Relaxed surfaces of BaNd2S4 (Pnma)

Miller indices refer to the conventional cell with roughly a = 12.4 Å, b = 4.2 Å, c = 14.9 Å. A slab's termination, or an adsorbate's site, needn't be the most stable one. Unless it was free, the lattice is the bulk crystal's, which may come from another functional.

A (100) slab (4 Ba, 8 Nd and 16 S atoms), relaxed in r2SCAN+rVV10:
28
Lattice="4.2155 0 0 0 14.8705 0 0 0 27.9699" pbc="T T F"
Ba 1.054 2.484 8.27
S 3.162 4.702 8.349
S 3.162 0.347 9.24
S 1.054 8.573 9.782
Nd 1.054 5.868 9.938
Nd 1.054 13.386 10.131
S 3.162 11.779 10.713
S 1.054 3.19 11.242
Nd 3.162 9.029 11.516
S 3.162 6.226 11.877
Nd 3.162 1.567 12.035
S 1.054 14.515 12.562
S 1.054 9.999 13.377
Ba 1.054 4.995 13.998
Ba 3.162 12.43 13.971
S 3.162 2.564 14.593
S 3.162 7.079 15.408
Nd 1.054 9.002 15.935
S 1.054 13.661 16.093
Nd 1.054 1.594 16.454
S 3.162 10.626 16.728
S 1.054 4.344 17.256
Nd 3.162 5.951 17.839
Nd 3.162 13.303 18.032
S 3.162 1.138 18.188
S 1.054 7.782 18.73
S 1.054 12.137 19.621
Ba 3.162 9.919 19.7

A (101) slab (8 Ba, 16 Nd and 32 S atoms), relaxed in r2SCAN+rVV10 with the first 32 atoms held:
56
Lattice="4.2155 0 0 0 19.0706 0 0 0 35.5838" pbc="T T F"
Ba 1.054 3.623 12.447
S 3.162 9.023 13.055
Nd 3.162 18.654 13.54
S 1.054 6.28 14.297
S 3.162 15.808 14.288
Nd 1.054 14.053 14.716
S 3.162 2.779 14.87
S 3.162 12.054 15.079
Ba 1.054 9.506 15.38
S 1.054 18.612 15.452
Nd 3.162 5.483 15.918
Nd 1.054 1.993 16.744
S 3.162 7.934 17.21
Ba 3.162 17.04 17.282
S 1.054 14.492 17.583
S 1.054 4.697 17.792
Nd 3.162 12.493 17.945
S 3.162 1.195 18.365
S 1.054 10.738 18.374
Nd 1.054 7.892 19.122
S 1.054 17.523 19.607
Ba 3.162 3.852 20.214
S 3.162 13.225 20.618
S 3.162 8.933 20.784
Nd 1.054 15.1 20.99
Nd 3.162 18.921 20.982
S 1.054 6.018 21.188
S 1.054 1.726 21.353
Ba 1.054 11.098 21.757
S 3.162 16.498 22.365
Nd 3.162 7.059 22.85
S 3.162 4.213 23.598
S 3.162 17.646 8.852
Nd 1.054 19.044 9.851
S 1.054 9.979 10.228
Ba 3.162 15.436 11.026
S 3.162 5.723 11.176
S 3.162 1.435 11.339
Nd 3.162 11.187 11.53
Nd 1.054 7.533 11.663
S 1.054 13.281 11.9
S 1.054 17.474 12.025
S 1.054 13.896 23.706
Nd 1.054 2.511 23.996
S 3.162 10.072 24.13
S 3.162 0.429 24.325
Ba 1.054 16.982 24.6
S 1.054 6.898 24.755
Nd 3.162 12.567 25.208
Nd 1.054 9.266 26.316
Ba 3.162 5.405 26.559
S 1.054 2.894 26.845
S 1.054 12.014 26.86
Nd 3.162 0.823 27.058
S 1.054 18.211 27.392
S 3.162 8.197 27.662

A (302) slab (12 Ba, 24 Nd and 48 S atoms), relaxed in r2SCAN+rVV10 with the first 32 atoms held:
84
Lattice="4.2155 0 0 0 50.6005 0 0 0 26.5627" pbc="T T F"
S 1.054 16.602 11.385
S 3.162 19.891 11.409
S 3.162 1.47 11.596
S 1.054 30.709 11.645
S 3.162 33.999 11.669
S 1.054 37.546 11.75
S 1.054 10.13 12.02
S 3.162 5.719 12.224
Nd 1.054 7.494 12.933
Ba 1.054 3.419 12.952
Nd 3.162 24.236 12.97
S 1.054 26.268 12.982
S 1.054 22.432 13.068
Ba 3.162 28.828 13.155
Nd 3.162 36.464 13.196
Nd 1.054 19.497 13.28
Nd 3.162 49.848 13.283
Nd 1.054 32.882 13.366
Ba 1.054 40.517 13.408
S 3.162 46.913 13.494
Nd 3.162 11.251 13.629
Ba 3.162 15.326 13.611
S 3.162 43.077 13.581
Nd 1.054 45.109 13.592
S 1.054 13.026 14.339
S 3.162 8.615 14.543
S 3.162 31.8 14.813
S 1.054 35.347 14.894
S 3.162 38.636 14.918
S 1.054 17.275 14.966
S 3.162 2.143 15.178
S 1.054 49.455 15.154
S 3.162 33.153 8.186
S 1.054 19.186 8.342
S 3.162 15.224 8.354
S 3.162 37.654 8.548
S 1.054 41.944 8.518
S 3.162 49.934 8.509
Ba 1.054 35.252 9.205
S 1.054 3.714 9.411
Nd 3.162 17.857 9.437
Nd 1.054 39.259 9.419
Nd 3.162 5.454 9.545
S 1.054 7.556 9.562
Nd 1.054 0.62 9.695
Ba 3.162 9.877 9.831
Nd 1.054 14.39 9.888
S 3.162 28.225 9.906
Ba 1.054 21.743 9.968
Nd 3.162 31.382 10.022
Nd 3.162 42.878 10.017
S 3.162 24.39 10.093
Nd 1.054 26.44 10.221
Ba 3.162 47.309 10.175
S 1.054 44.893 10.721
S 3.162 12.785 11.113
S 3.162 40.438 11.153
S 1.054 49.078 11.526
S 3.162 20.268 15.036
S 1.054 28.907 15.409
S 1.054 5.96 15.45
S 3.162 24.453 15.841
Nd 3.162 42.905 16.341
Ba 1.054 22.036 16.388
Nd 1.054 26.468 16.545
Nd 1.054 37.964 16.541
S 1.054 44.956 16.47
Ba 3.162 47.602 16.595
Nd 3.162 4.355 16.674
Ba 1.054 8.868 16.731
S 1.054 41.12 16.656
Nd 3.162 18.125 16.867
S 3.162 11.189 17.001
Nd 1.054 13.291 17.017
Nd 1.054 0.888 17.125
Nd 3.162 30.086 17.143
S 3.162 15.031 17.152
Ba 3.162 34.094 17.358
S 3.162 27.401 18.045
S 1.054 31.692 18.015
S 1.054 19.411 18.053
S 1.054 3.521 18.209
S 3.162 50.16 18.22
S 1.054 36.192 18.376
